Relaxed structures from a DFT study of GaF3 adsorbed on hydroxylated α-Al2O3(0001), with 15.3 bridging OH per nm²

They can include metastable forms and reference structures, such as a clean host or a free molecule. Learned potentials proposed many of the starting structures, and made any amorphous part.

The free adsorbate (3 F and 1 Ga atoms), relaxed in r2SCAN+rVV10:
4
pbc="F F F"
Ga 0 0 0
F 0.271 0.999 -1.367
F 1.243 -0.22 1.163
F -1.514 -0.78 0.205

A slab (49 Al, 3 F, 1 Ga, 21 H and 84 O atoms), relaxed in r2SCAN+rVV10 with the first 35 atoms held:
158
Lattice="12.5758 0 0 -6.2879 10.891 0 0 0 24" pbc="T T F"
Al 0.001 0 5
Al 8.085 1.556 5
Al 3.594 3.112 5
Al -0.897 4.668 5
Al 7.187 6.224 5
Al 2.696 7.78 5
Al -1.796 9.335 5
O 11.002 0.59 5.137
O 1.299 1.069 5.137
O 3.871 1.453 5.137
O 6.511 2.146 5.137
O 9.383 2.625 5.137
O -0.621 3.009 5.137
O 2.019 3.702 5.137
O 4.892 4.181 5.137
O 7.464 4.565 5.137
O -2.472 5.258 5.137
O 0.401 5.737 5.137
O 2.972 6.121 5.137
O 5.612 6.814 5.137
O -4.091 7.293 5.137
O -1.519 7.677 5.137
O 1.121 8.369 5.137
O 3.994 8.848 5.137
O 6.565 9.233 5.137
O -3.37 9.925 5.137
O -0.498 10.404 5.137
O 2.074 10.789 5.137
Al 5.391 1.038 6.002
Al 0.899 2.594 6.002
Al 8.984 4.149 6.002
Al 4.492 5.705 6.002
Al 0.001 7.261 6.002
Al -4.49 8.817 6.002
Al 3.594 10.373 6.002
Al 2.694 0.521 6.279
Al 10.779 2.075 6.28
Al 6.289 3.632 6.283
Al 1.798 5.187 6.281
Al -2.695 6.741 6.282
Al 5.39 8.297 6.282
Al 0.902 9.854 6.279
O 4.275 0.065 7.282
O 6.787 0.556 7.279
O 9.596 0.932 7.277
O -0.219 1.623 7.274
O 2.299 2.115 7.278
O 5.102 2.486 7.283
O 7.868 3.178 7.279
O 10.381 3.672 7.276
O 0.613 4.046 7.278
O 3.379 4.733 7.28
O 5.891 5.225 7.281
O 8.699 5.603 7.28
O -1.113 6.29 7.279
O 1.4 6.782 7.278
O 4.21 7.155 7.279
O 6.973 7.845 7.283
O -3.092 8.343 7.282
O -0.28 8.714 7.278
O 2.48 9.399 7.28
O 4.992 9.893 7.275
O -4.771 10.268 7.283
Al 12.571 0 8.146
Al -1.79 9.335 8.134
Al 8.087 1.555 8.151
Al 3.591 3.114 8.157
Al -0.901 4.668 8.152
Al 7.189 6.222 8.159
Al 2.701 7.776 8.154
Al 5.392 1.041 8.607
Al 0.891 2.606 8.604
Al 8.98 4.15 8.614
Al 4.494 5.701 8.617
Al 0.007 7.256 8.611
Al -4.493 8.817 8.617
Al 3.589 10.37 8.613
O 1.094 0.967 9.441
O -1.528 7.893 9.448
O 8.359 0.119 9.464
O 11.182 0.474 9.464
O 3.863 1.654 9.476
O 6.699 2.034 9.458
O 9.199 2.517 9.461
O -0.624 3.233 9.461
O 2.208 3.589 9.461
O 4.707 4.064 9.47
O 7.466 4.791 9.468
O -2.289 5.146 9.467
O 0.217 5.629 9.464
O 2.974 6.341 9.464
O 5.801 6.701 9.469
O 8.305 7.194 9.475
O 1.31 8.256 9.464
O 3.812 8.74 9.466
O 6.566 9.457 9.464
O -3.177 9.829 9.494
O -0.686 10.298 9.478
Al 2.64 0.538 10.346
Al 10.777 2.07 10.389
Al 6.298 3.629 10.402
Al 1.803 5.18 10.391
Al -2.696 6.733 10.405
Al 5.394 8.294 10.396
Al 0.921 9.849 10.406
Al 12.549 0.014 10.72
Al 8.069 1.578 10.72
Al 3.588 3.133 10.742
Al -0.92 4.683 10.721
Al 7.165 6.242 10.736
Al 2.68 7.795 10.726
Al -1.787 9.303 10.68
H 4.957 0.643 11.486
O 5.131 2.643 11.547
O -0.26 8.876 11.543
O 6.92 0.455 11.586
O 9.604 1.095 11.564
O -0.422 1.543 11.612
O 2.454 1.987 11.558
H 0.306 2.186 11.617
O 7.669 3.095 11.621
O -2.051 3.555 11.6
O 0.621 4.205 11.572
O 3.166 4.648 11.63
O 6.032 5.111 11.6
O 8.71 5.784 11.58
O -1.318 6.206 11.619
O 1.546 6.665 11.606
H -0.559 6.812 11.646
O 4.219 7.322 11.57
O 6.765 7.768 11.629
O -2.919 8.254 11.625
O 2.28 9.318 11.626
O 5.147 9.78 11.613
O -4.75 10.466 11.566
O 4.208 0.018 11.668
H 8.422 3.708 11.661
H 3.923 5.257 11.669
H 7.517 8.382 11.666
H 3.028 9.936 11.664
H 1.918 6.396 12.449
H 7.191 0.244 12.483
H 9.766 1.325 12.478
H 2.411 1.853 12.507
H 5.338 2.624 12.485
H -1.696 3.289 12.451
H 0.77 4.479 12.477
H 6.34 4.822 12.462
H 8.875 6.025 12.491
H 4.387 7.561 12.481
H -2.548 8.019 12.482
H -0.124 8.927 12.49
H 5.519 9.511 12.456
H -4.673 10.76 12.483
Ga -2.144 10.886 13.551
F 2.479 0.448 13.982
F 5.268 1.251 14.065
F -1.669 9.267 14.06
